Relaxed surfaces of AlNb6Ta (Pmm2)

Miller indices refer to the conventional cell with roughly a = 5.2 Å, b = 5.2 Å, c = 5.2 Å. A slab's termination, or an adsorbate's site, needn't be the most stable one. Unless it was free, the lattice is the bulk crystal's, which may come from another functional.

A (001) slab (3 Al, 18 Nb and 3 Ta atoms), relaxed in r2SCAN with the first 8 atoms held:
24
Lattice="5.2031 0 0 0 5.2122 0 0 0 29.4015" pbc="T T F"
Al 0 0 12.726
Nb 1.319 2.606 12.739
Nb 3.884 2.606 12.739
Ta 2.602 0 14.05
Nb 0 1.31 15.361
Nb 2.602 2.606 15.374
Nb 0 3.902 15.361
Nb 2.602 0 16.675
Al 0 0 7.566
Nb 1.263 2.606 7.643
Nb 3.94 2.606 7.643
Ta 2.602 0 8.669
Nb 0 1.307 10.121
Nb 2.602 2.606 10.111
Nb 0 3.906 10.121
Nb 2.602 0 11.391
Al 0 0 17.941
Nb 1.323 2.606 18.062
Nb 3.88 2.606 18.062
Ta 2.602 0 19.337
Nb 0 1.264 20.487
Nb 0 3.948 20.487
Nb 2.602 2.606 20.943
Nb 2.602 0 21.862

A (001) slab (6 Al, 36 Nb and 6 Ta atoms), relaxed in r2SCAN with the first 18 atoms held:
48
Lattice="5.2122 0 0 0 10.4063 0 0 0 30.7285" pbc="T T F"
Nb 0 2.602 12.726
Nb 0 7.805 12.726
Al 0 0 14.053
Nb 2.606 1.319 14.066
Nb 2.606 3.884 14.066
Al 0 5.203 14.053
Nb 2.606 6.522 14.066
Nb 2.606 9.087 14.066
Ta 0 2.602 15.377
Ta 0 7.805 15.377
Nb 1.31 0 16.688
Nb 3.902 0 16.688
Nb 2.606 2.602 16.701
Nb 1.31 5.203 16.688
Nb 3.902 5.203 16.688
Nb 2.606 7.805 16.701
Nb 0 2.602 18.002
Nb 0 7.805 18.002
Nb 0 7.805 7.587
Al 0 5.239 8.828
Al 0 10.37 8.828
Nb 2.606 6.556 8.86
Nb 2.606 9.053 8.86
Nb 2.606 1.319 8.952
Nb 2.606 3.884 8.952
Ta 0 2.602 9.965
Ta 0 7.805 10.098
Nb 1.306 0.021 11.418
Nb 3.906 0.021 11.418
Nb 2.606 2.602 11.444
Nb 1.306 5.182 11.418
Nb 3.906 5.182 11.418
Nb 2.606 7.805 11.452
Al 0 5.217 19.258
Al 0 10.392 19.258
Nb 2.606 1.321 19.373
Nb 2.606 3.883 19.373
Nb 2.606 6.525 19.4
Nb 2.606 9.084 19.4
Ta 0 2.602 20.629
Ta 0 7.805 20.77
Nb 1.283 0.038 21.775
Nb 3.929 0.038 21.775
Nb 1.283 5.165 21.775
Nb 3.929 5.165 21.775
Nb 2.606 7.805 22.09
Nb 2.606 2.602 22.252
Nb 0 2.602 23.162

A (010) slab (3 Al, 18 Nb and 3 Ta atoms), relaxed in r2SCAN with the first 8 atoms held:
24
Lattice="5.2122 0 0 0 5.2762 0 0 0 29.1901" pbc="T T F"
Al 0 0.003 12.653
Nb 1.31 2.645 12.653
Nb 3.902 2.645 12.653
Nb 2.606 5.266 13.972
Nb 0 1.33 15.255
Nb 2.606 2.631 15.255
Ta 0 3.956 15.255
Nb 2.606 5.266 16.537
Al 0 0.001 7.548
Nb 1.232 2.642 7.633
Nb 3.98 2.642 7.633
Nb 2.606 5.258 8.657
Nb 0 1.326 10.083
Nb 2.606 2.63 10.062
Ta 0 3.956 10.078
Nb 2.606 5.268 11.332
Al 0 0.012 17.805
Nb 1.313 2.651 17.895
Nb 3.9 2.651 17.895
Nb 2.606 5.265 19.175
Nb 0 1.287 20.34
Ta 0 3.978 20.303
Nb 2.606 2.606 20.738
Nb 2.606 5.144 21.628

A (100) slab (3 Al, 18 Nb and 3 Ta atoms), relaxed in r2SCAN with the first 8 atoms held:
24
Lattice="5.2031 0 0 0 5.2762 0 0 0 29.2269" pbc="T T F"
Ta 2.602 1.32 12.662
Nb 2.602 3.946 12.662
Al 0 5.273 12.662
Nb 0 2.631 13.972
Nb 1.319 0.01 15.268
Nb 3.884 0.01 15.268
Nb 2.602 2.645 15.268
Nb 0 2.631 16.565
Al 0 0.011 7.529
Nb 2.602 3.996 7.574
Ta 2.602 1.29 7.691
Nb 0 2.642 8.623
Nb 1.313 0.007 10.082
Nb 3.89 0.007 10.082
Nb 2.602 2.648 10.075
Nb 0 2.635 11.359
Al 0 5.269 17.821
Ta 2.602 1.321 17.913
Nb 2.602 3.943 17.912
Nb 0 2.626 19.167
Nb 1.274 5.275 20.341
Nb 3.929 5.275 20.341
Nb 2.602 2.63 20.75
Nb 0 2.631 21.624

A (201) slab (10 Al, 60 Nb and 10 Ta atoms), relaxed in r2SCAN with the first 22 atoms held:
80
Lattice="10.4063 0 0 0 11.7694 0 0 0 26.5831" pbc="T T F"
Ta 2.602 3.606 11.537
Ta 7.805 3.606 11.537
Nb 2.602 10.678 12.123
Nb 7.805 10.678 12.123
Nb 2.602 5.96 12.699
Nb 7.805 5.96 12.699
Nb 1.319 1.277 13.293
Nb 3.884 1.277 13.293
Nb 6.522 1.277 13.293
Nb 9.087 1.277 13.293
Nb 0 4.202 13.292
Nb 5.203 4.202 13.292
Al 0 7.15 13.287
Al 5.203 7.15 13.287
Nb 0 10.092 13.28
Nb 5.203 10.092 13.28
Ta 2.602 8.336 13.873
Ta 7.805 8.336 13.873
Nb 2.602 3.64 14.46
Nb 7.805 3.64 14.46
Nb 2.602 10.691 15.036
Nb 7.805 10.691 15.036
Nb 2.602 1.039 7.549
Nb 2.602 8.095 8.235
Nb 7.805 8.195 8.263
Nb 0.216 0.828 8.589
Nb 4.987 0.828 8.589
Nb 5.216 6.599 8.663
Nb 10.394 6.599 8.663
Al 0.015 9.477 8.663
Al 5.188 9.477 8.663
Nb 1.276 3.499 8.795
Nb 3.927 3.499 8.795
Nb 6.444 3.549 8.802
Nb 9.166 3.549 8.802
Ta 7.805 10.514 9.348
Ta 2.602 10.578 9.252
Nb 2.602 5.919 9.654
Nb 7.805 5.928 9.673
Nb 7.805 1.258 10.203
Nb 2.602 1.222 10.422
Nb 5.208 5.343 10.946
Nb 10.402 5.343 10.946
Nb 1.322 8.301 10.938
Nb 3.881 8.301 10.938
Nb 0.008 11.264 10.887
Nb 5.195 11.264 10.887
Al 5.205 2.391 11.018
Al 10.404 2.391 11.018
Nb 6.509 8.291 10.957
Nb 9.1 8.291 10.957
Al 0.002 0.133 15.552
Al 5.201 0.133 15.552
Nb 1.306 6.023 15.63
Nb 3.897 6.023 15.63
Nb 6.525 6.016 15.648
Nb 9.085 6.016 15.648
Nb 0.003 8.951 15.625
Nb 5.2 8.951 15.625
Nb 5.206 3.022 15.679
Nb 10.403 3.022 15.679
Ta 7.805 1.309 16.159
Ta 2.602 1.28 16.334
Nb 2.602 8.392 16.903
Nb 7.805 8.405 16.916
Nb 2.602 3.772 17.273
Nb 7.805 3.706 17.356
Nb 1.242 10.769 17.782
Nb 3.962 10.769 17.782
Nb 6.475 10.816 17.787
Nb 9.134 10.816 17.787
Al 5.22 4.817 17.927
Al 10.39 4.817 17.927
Nb 0.009 7.694 17.925
Nb 5.194 7.694 17.925
Nb 5.386 1.682 17.969
Nb 10.223 1.682 17.969
Ta 2.602 6.107 18.276
Ta 7.805 6.188 18.299
Nb 7.805 1.502 19.013

A (012) slab (10 Al, 60 Nb and 10 Ta atoms), relaxed in r2SCAN with the first 22 atoms held:
80
Lattice="10.4245 0 0 0 11.6674 0 0 0 26.6647" pbc="T T F"
Nb 2.606 3.427 11.579
Nb 7.818 3.427 11.579
Nb 2.606 10.406 12.156
Nb 7.818 10.406 12.156
Nb 2.606 5.714 12.738
Nb 7.818 5.714 12.738
Nb 1.31 1.065 13.32
Nb 3.902 1.065 13.32
Nb 6.522 1.065 13.32
Nb 9.115 1.065 13.32
Ta 0 3.978 13.327
Ta 5.212 3.978 13.327
Al 0 6.897 13.323
Al 5.212 6.897 13.323
Nb 0 9.817 13.316
Nb 5.212 9.817 13.316
Nb 2.606 8.068 13.932
Nb 7.818 8.068 13.932
Nb 2.606 3.379 14.509
Nb 7.818 3.379 14.509
Nb 2.606 10.355 15.091
Nb 7.818 10.355 15.091
Nb 2.606 0.865 7.563
Nb 2.606 7.893 8.237
Nb 7.818 8.008 8.271
Nb 0.203 0.716 8.596
Nb 5.009 0.716 8.596
Ta 5.218 6.419 8.689
Ta 10.418 6.419 8.689
Al 0.023 9.271 8.681
Al 5.189 9.271 8.681
Nb 1.265 3.345 8.793
Nb 3.948 3.345 8.793
Nb 6.438 3.415 8.804
Nb 9.199 3.415 8.804
Nb 7.818 10.309 9.333
Nb 2.606 10.373 9.275
Nb 2.606 5.716 9.664
Nb 7.818 5.736 9.681
Nb 7.818 1.077 10.25
Nb 2.606 1.067 10.439
Ta 5.214 11.02 10.921
Ta 10.423 11.02 10.921
Al 5.218 2.22 11.041
Al 10.419 2.22 11.041
Nb 5.215 5.146 10.966
Nb 10.422 5.146 10.966
Nb 1.315 8.072 10.954
Nb 3.897 8.072 10.954
Nb 6.51 8.065 10.971
Nb 9.127 8.065 10.971
Al 0.007 11.561 15.594
Al 5.205 11.561 15.594
Nb 0.001 2.769 15.716
Nb 5.211 2.769 15.716
Nb 1.303 5.747 15.674
Nb 3.91 5.747 15.674
Nb 6.527 5.735 15.692
Nb 9.11 5.735 15.692
Ta 0.003 8.64 15.695
Ta 5.209 8.64 15.695
Nb 7.818 1.048 16.228
Nb 2.606 1.029 16.427
Nb 2.606 8.057 16.991
Nb 7.818 8.07 16.997
Nb 2.606 3.487 17.323
Nb 7.818 3.419 17.403
Nb 1.229 10.412 17.844
Nb 3.983 10.412 17.844
Nb 6.474 10.458 17.848
Nb 9.163 10.458 17.848
Ta 5.384 1.421 17.988
Ta 10.253 1.421 17.988
Al 5.229 4.512 17.966
Al 10.408 4.512 17.966
Nb 0.015 7.37 18.021
Nb 5.198 7.37 18.021
Nb 2.606 5.754 18.386
Nb 7.818 5.88 18.4
Nb 7.818 1.259 19.087

A (121) slab (5 Al, 30 Nb and 5 Ta atoms), relaxed in r2SCAN with the first 12 atoms held:
40
Lattice="7.4166 0 0 0.0904 9.0592 0 0 0 24.4885" pbc="T T F"
Nb 6.546 0.798 10.644
Ta 1.03 5.336 10.649
Nb 4.705 2.324 11.714
Nb 2.898 6.847 11.709
Al 0.088 3.081 12.245
Nb 5.682 5.364 12.235
Nb 0.14 7.616 12.249
Nb 1.929 0.813 12.265
Nb 2.883 3.834 12.773
Ta 4.783 8.372 12.779
Nb 6.561 0.823 13.839
Nb 1.042 5.359 13.844
Nb 2.55 0.792 7.698
Nb 4.895 5.18 7.751
Nb 0.035 1.679 7.904
Nb 2.008 3.924 8.07
Al 0.158 6.179 8.09
Nb 5.652 8.582 8.077
Nb 3.041 6.871 8.587
Ta 4.573 2.251 8.676
Nb 6.618 3.786 9.525
Nb 1.104 8.368 9.6
Nb 1.911 2.303 10.095
Nb 3.808 4.583 10.118
Nb 5.694 6.913 10.077
Al 3.746 0.053 10.187
Al 3.839 6.106 14.29
Nb 3.802 1.595 14.414
Nb 5.699 3.876 14.403
Nb 2.006 8.327 14.415
Ta 0.977 2.365 14.949
Nb 6.582 6.843 14.892
Nb 3.004 3.918 15.84
Nb 4.648 8.325 15.908
Nb 5.655 2.279 16.435
Nb 2.062 6.652 16.418
Al 0.108 9.031 16.402
Nb 0.134 4.473 16.614
Nb 2.672 0.926 16.739
Ta 4.988 5.381 16.752

A (112) slab (5 Al, 30 Nb and 5 Ta atoms), relaxed in r2SCAN with the first 12 atoms held:
40
Lattice="7.3648 0 0 0.0129 9.0597 0 0 0 24.5589" pbc="T T F"
Nb 6.438 3.853 10.672
Nb 0.912 8.407 10.675
Nb 4.603 2.364 11.739
Nb 2.777 6.889 11.763
Nb 7.358 1.62 12.289
Nb 1.838 3.874 12.274
Al 7.365 6.144 12.281
Ta 5.527 8.411 12.284
Nb 2.749 0.86 12.817
Nb 4.588 5.413 12.82
Nb 6.452 3.895 13.907
Nb 0.927 8.43 13.884
Nb 4.866 8.307 7.712
Nb 2.639 3.934 7.755
Nb 7.352 7.49 7.913
Nb 1.877 0.59 8.073
Al 7.314 2.995 8.103
Ta 5.44 5.211 8.091
Nb 4.448 2.304 8.587
Nb 2.884 6.917 8.663
Nb 0.864 5.397 9.544
Nb 6.41 0.806 9.618
Ta 1.831 2.286 10.092
Nb 5.547 6.88 10.13
Al 3.684 0.07 10.207
Nb 3.664 4.624 10.153
Al 3.671 3.158 14.335
Ta 1.818 5.394 14.449
Nb 3.677 7.67 14.45
Nb 5.528 0.939 14.46
Nb 0.957 2.44 14.958
Nb 6.49 6.898 15.005
Nb 4.486 5.362 15.896
Nb 2.911 0.948 15.984
Ta 5.456 2.631 16.445
Al 0.044 0.251 16.457
Nb 1.895 7.054 16.519
Nb 0.035 4.803 16.647
Nb 2.597 3.905 16.848
Nb 4.757 8.41 16.806

A (211) slab (5 Al, 30 Nb and 5 Ta atoms), relaxed in r2SCAN with the first 12 atoms held:
40
Lattice="7.4102 0 0 -0.1033 9.0591 0 0 0 24.5071" pbc="T T F"
Nb 0.88 8.277 10.646
Nb 6.491 3.724 10.663
Nb 4.69 2.231 11.713
Ta 2.767 6.755 11.717
Nb 1.874 3.733 12.241
Al -0.002 6 12.248
Nb 0.057 1.464 12.252
Nb 5.527 8.27 12.252
Nb 2.837 0.694 12.794
Nb 4.636 5.247 12.778
Ta 6.523 3.725 13.849
Nb 0.933 8.26 13.845
Nb 4.767 8.312 7.682
Ta 2.58 3.868 7.789
Nb 7.324 7.465 7.926
Nb 1.88 0.507 8.076
Al 7.335 2.901 8.072
Nb 5.447 5.154 8.059
Nb 4.5 2.195 8.565
Nb 2.846 6.822 8.653
Nb 0.884 5.289 9.54
Ta 6.468 0.705 9.602
Nb 1.852 2.177 10.052
Nb 3.714 4.509 10.12
Nb 5.545 6.795 10.094
Al 3.651 9.022 10.184
Al 3.75 2.979 14.291
Nb 5.642 0.774 14.437
Nb 1.858 5.208 14.406
Nb 3.712 7.49 14.394
Nb 1.036 2.234 14.905
Nb 6.535 6.706 14.965
Nb 4.557 5.162 15.831
Ta 3.017 0.74 15.887
Al 0.165 0.05 16.421
Nb 5.561 2.44 16.42
Nb 1.935 6.879 16.426
Nb 0.061 4.57 16.554
Nb 2.653 3.643 16.795
Nb 4.827 8.111 16.758

A (101) slab (3 Al, 18 Nb and 3 Ta atoms), relaxed in r2SCAN with the first 8 atoms held:
24
Lattice="5.2031 0 0 0 7.4166 0 0 0 25.091" pbc="T T F"
Nb 1.319 1.929 11.158
Nb 3.884 1.929 11.158
Nb 0 4.705 12.078
Nb 2.602 6.561 12.07
Al 0 0.088 13.003
Nb 2.602 3.804 13.01
Ta 2.602 1.03 13.933
Nb 0 2.883 13.923
Nb 1.261 5.567 7.738
Nb 3.942 5.567 7.738
Nb 0 0.973 8.357
Nb 2.602 2.748 8.368
Nb 2.602 0.137 9.205
Al 0 3.677 9.368
Ta 2.602 4.668 10.2
Nb 0 6.543 10.245
Nb 1.315 5.726 14.821
Nb 3.889 5.726 14.821
Nb 0 0.992 15.718
Nb 2.602 3.042 15.745
Al 0 3.855 16.62
Nb 2.602 0.295 16.767
Ta 2.602 5.147 17.355
Nb 0 6.538 17.416

A (210) slab (10 Al, 60 Nb and 10 Ta atoms), relaxed in r2SCAN:
80
Lattice="5.2762 0 0 0 23.2773 0 0 0 26.5508" pbc="T T F"
Al 0.114 23.219 7.736
Nb 0.008 4.661 8.2
Nb 5.241 16.379 8.177
Nb 2.665 3.414 8.499
Nb 2.581 15.206 8.473
Nb 2.742 0.397 8.7
Nb 2.617 6.084 8.694
Nb 2.537 12.116 8.66
Nb 2.589 17.784 8.674
Nb 3.977 9.327 8.779
Nb 3.988 21.004 8.754
Ta 1.353 9.28 8.9
Ta 1.329 20.959 8.93
Nb 5.236 14.153 9.242
Nb 0.028 2.386 9.257
Al 5.262 6.925 9.812
Al 5.233 18.612 9.843
Nb 0 11.682 10.13
Nb 0.031 0.055 10.475
Nb 2.605 13.452 10.772
Nb 2.659 1.805 10.908
Ta 1.332 4.647 10.925
Nb 3.963 4.639 10.934
Nb 2.631 7.488 10.87
Nb 2.662 10.509 10.946
Ta 1.29 16.316 10.934
Nb 3.936 16.313 10.938
Nb 2.597 19.147 10.929
Nb 2.657 22.132 11.078
Nb 0.022 9.299 11.492
Nb 5.272 20.948 11.596
Al 5.251 13.963 12.061
Al 0.019 2.372 12.16
Nb 0.024 6.942 12.681
Nb 5.265 18.602 12.71
Ta 1.306 11.623 13.202
Nb 3.954 11.61 13.208
Nb 2.607 14.577 13.187
Ta 1.306 0.031 13.349
Nb 3.954 0.045 13.342
Nb 2.655 2.947 13.269
Nb 2.659 5.827 13.275
Nb 2.655 8.708 13.282
Nb 2.625 17.466 13.275
Nb 2.607 20.355 13.364
Nb 5.265 16.33 13.841
Nb 0.024 4.713 13.87
Al 0.019 9.283 14.391
Al 5.251 20.969 14.49
Nb 5.272 13.984 14.955
Nb 0.022 2.356 15.059
Nb 2.657 12.801 15.473
Nb 2.662 1.146 15.605
Ta 1.332 7.008 15.626
Nb 3.963 7.015 15.617
Nb 2.659 9.85 15.643
Nb 2.597 15.785 15.622
Ta 1.29 18.616 15.616
Nb 3.936 18.619 15.613
Nb 2.631 4.167 15.681
Nb 2.605 21.48 15.779
Nb 0.031 11.6 16.076
Nb 0 23.25 16.421
Al 5.262 4.73 16.738
Al 5.233 16.32 16.708
Nb 0.028 9.269 17.294
Nb 5.236 20.779 17.309
Ta 1.329 13.973 17.621
Ta 1.353 2.375 17.651
Nb 3.977 2.328 17.772
Nb 3.988 13.928 17.797
Nb 2.617 5.571 17.857
Nb 2.742 11.258 17.851
Nb 2.589 17.148 17.877
Nb 2.537 22.816 17.891
Nb 2.665 8.241 18.052
Nb 2.581 19.726 18.078
Nb 0.008 6.993 18.351
Nb 5.241 18.553 18.374
Al 0.114 11.714 18.814

A (110) slab (3 Al, 18 Nb and 3 Ta atoms), relaxed in r2SCAN with the first 8 atoms held:
24
Lattice="5.2762 0 0 0 7.3648 0 0 0 25.0313" pbc="T T F"
Ta 1.32 1.851 11.132
Nb 3.946 1.851 11.132
Nb 2.631 6.451 12.048
Nb 0.01 4.601 12.066
Al 5.273 0.013 12.974
Nb 2.645 3.695 12.974
Nb 2.631 0.94 13.899
Nb 0.01 2.789 13.881
Nb 4.011 5.529 7.659
Ta 1.321 5.474 7.842
Nb 0.06 0.919 8.354
Nb 2.587 2.707 8.376
Nb 2.693 0.121 9.188
Al 5.234 3.604 9.356
Nb 2.621 4.578 10.192
Nb 0.017 6.461 10.214
Ta 1.321 5.591 14.763
Nb 3.946 5.588 14.765
Nb 5.275 0.892 15.695
Nb 2.634 2.962 15.686
Al 0.001 3.753 16.552
Nb 2.631 0.174 16.702
Nb 2.623 5.047 17.335
Nb 0.004 6.427 17.343

A (021) slab (5 Al, 30 Nb and 5 Ta atoms), relaxed in r2SCAN with the first 16 atoms held:
40
Lattice="5.2122 0 0 0 11.7654 0 0 0 25.9799" pbc="T T F"
Nb 2.606 1.709 10.939
Nb 1.31 4.673 10.949
Nb 3.902 4.673 10.949
Nb 2.606 7.608 10.972
Nb 2.606 10.544 10.954
Nb 0 9.377 11.53
Al 0 2.304 12.117
Ta 0 7 12.702
Nb 2.606 2.876 13.306
Nb 2.606 5.811 13.288
Nb 2.606 8.742 13.272
Nb 1.31 11.706 13.282
Nb 3.902 11.706 13.282
Nb 0 4.645 13.863
Al 0 9.337 14.45
Ta 0 2.267 15.035
Al 0 11.737 7.675
Ta 0 4.775 8.262
Nb 2.606 3.479 8.482
Nb 2.606 0.447 8.667
Nb 2.606 6.128 8.692
Nb 1.261 9.434 8.761
Nb 3.951 9.434 8.761
Nb 0 2.383 9.234
Al 0 7.029 9.856
Ta 0 0.016 10.413
Nb 2.606 1.008 15.578
Nb 1.3 6.968 15.62
Nb 3.913 6.968 15.62
Nb 2.606 4.041 15.656
Nb 2.606 9.821 15.736
Nb 0 11.619 16.401
Al 0 4.645 16.717
Ta 0 9.142 17.25
Nb 1.313 2.259 17.692
Nb 3.9 2.259 17.692
Nb 2.606 5.492 17.855
Nb 2.606 11.121 17.873
Nb 2.606 8.12 18.13
Nb 0 6.844 18.413

A (102) slab (5 Al, 30 Nb and 5 Ta atoms), relaxed in r2SCAN with the first 16 atoms held:
40
Lattice="5.2031 0 0 0 11.6836 0 0 0 26.0744" pbc="T T F"
Nb 2.602 1.782 10.974
Nb 1.319 4.712 10.992
Nb 3.884 4.712 10.992
Ta 2.602 7.629 10.985
Nb 2.602 10.553 10.99
Nb 0 9.39 11.563
Al 0 2.381 12.158
Nb 0 7.053 12.746
Nb 1.319 0.062 13.346
Nb 3.884 0.062 13.346
Ta 2.602 2.979 13.338
Nb 2.602 5.902 13.343
Nb 2.602 8.815 13.327
Nb 0 4.74 13.917
Al 0 9.414 14.511
Nb 0 2.402 15.1
Al 0 0.014 7.693
Nb 0 4.783 8.24
Nb 2.602 3.483 8.52
Ta 2.602 0.469 8.682
Nb 2.602 6.17 8.718
Nb 1.293 9.396 8.765
Nb 3.91 9.396 8.765
Nb 0 2.431 9.266
Al 0 7.029 9.882
Nb 0 0.093 10.439
Nb 2.602 1.186 15.656
Nb 2.602 4.197 15.709
Nb 1.311 7.094 15.707
Nb 3.892 7.094 15.707
Ta 2.602 9.925 15.808
Nb 0 0.046 16.495
Al 0 4.782 16.786
Nb 0 9.293 17.337
Nb 1.351 2.473 17.827
Nb 3.853 2.473 17.827
Ta 2.602 5.592 17.924
Nb 2.602 11.317 18.002
Nb 2.602 8.285 18.208
Nb 0 6.979 18.475

A (011) slab (3 Al, 18 Nb and 3 Ta atoms), relaxed in r2SCAN with the first 8 atoms held:
24
Lattice="5.2122 0 0 0 7.4102 0 0 0 25.1127" pbc="T T F"
Nb 1.31 1.78 11.155
Nb 3.902 1.78 11.155
Ta 0 4.54 12.086
Nb 2.606 6.374 12.079
Nb 2.606 3.597 13.017
Al 0 7.309 13.009
Nb 0 2.671 13.93
Nb 2.606 0.816 13.958
Nb 1.199 5.561 7.715
Nb 4.013 5.561 7.715
Ta 0 0.899 8.398
Nb 2.606 2.622 8.436
Nb 2.606 7.402 9.198
Al 0 3.589 9.373
Nb 2.606 4.531 10.222
Nb 0 6.434 10.265
Nb 1.308 5.491 14.823
Nb 3.904 5.491 14.823
Ta 0 0.761 15.715
Nb 2.606 2.767 15.755
Al 0 3.601 16.6
Nb 2.606 0.033 16.797
Nb 2.606 4.902 17.385
Nb 0 6.268 17.437

A (111) slab (4 Al, 24 Nb and 4 Ta atoms), relaxed in r2SCAN with the first 12 atoms held:
32
Lattice="7.3648 0 0 -3.676 6.4341 0 0 0 26.2295" pbc="T T F"
Nb -0.006 4.388 11.236
Nb 2.764 0.639 12.004
Ta 5.514 2.248 11.988
Nb 2.749 3.847 11.987
Al -0.013 0.109 12.74
Nb 0.914 2.799 13.489
Nb -1.851 4.401 13.491
Nb 0.899 6.034 13.492
Nb 3.67 2.281 14.256
Ta 1.825 0.14 15.007
Nb -0.94 1.74 15.007
Nb 2.764 4.966 15.023
Nb 4.285 3.765 7.645
Nb 4.715 0.846 7.674
Nb 2.01 1.963 7.652
Nb -0.019 0.057 8.122
Nb -1.018 2.767 9.016
Ta 1.863 4.275 9.032
Nb -0.864 6.042 9.016
Al 3.672 2.224 9.852
Nb 5.516 0.104 10.428
Nb 0.918 1.689 10.422
Nb -2.79 4.892 10.421
Al -0.015 4.432 15.641
Nb 4.566 0.598 16.462
Nb 1.759 2.357 16.471
Nb 4.68 3.946 16.467
Nb 0.02 0.166 17.401
Nb -0.744 2.814 17.825
Ta 1.768 4.625 17.778
Nb -1.015 5.903 17.824
Al 3.672 2.322 18.439
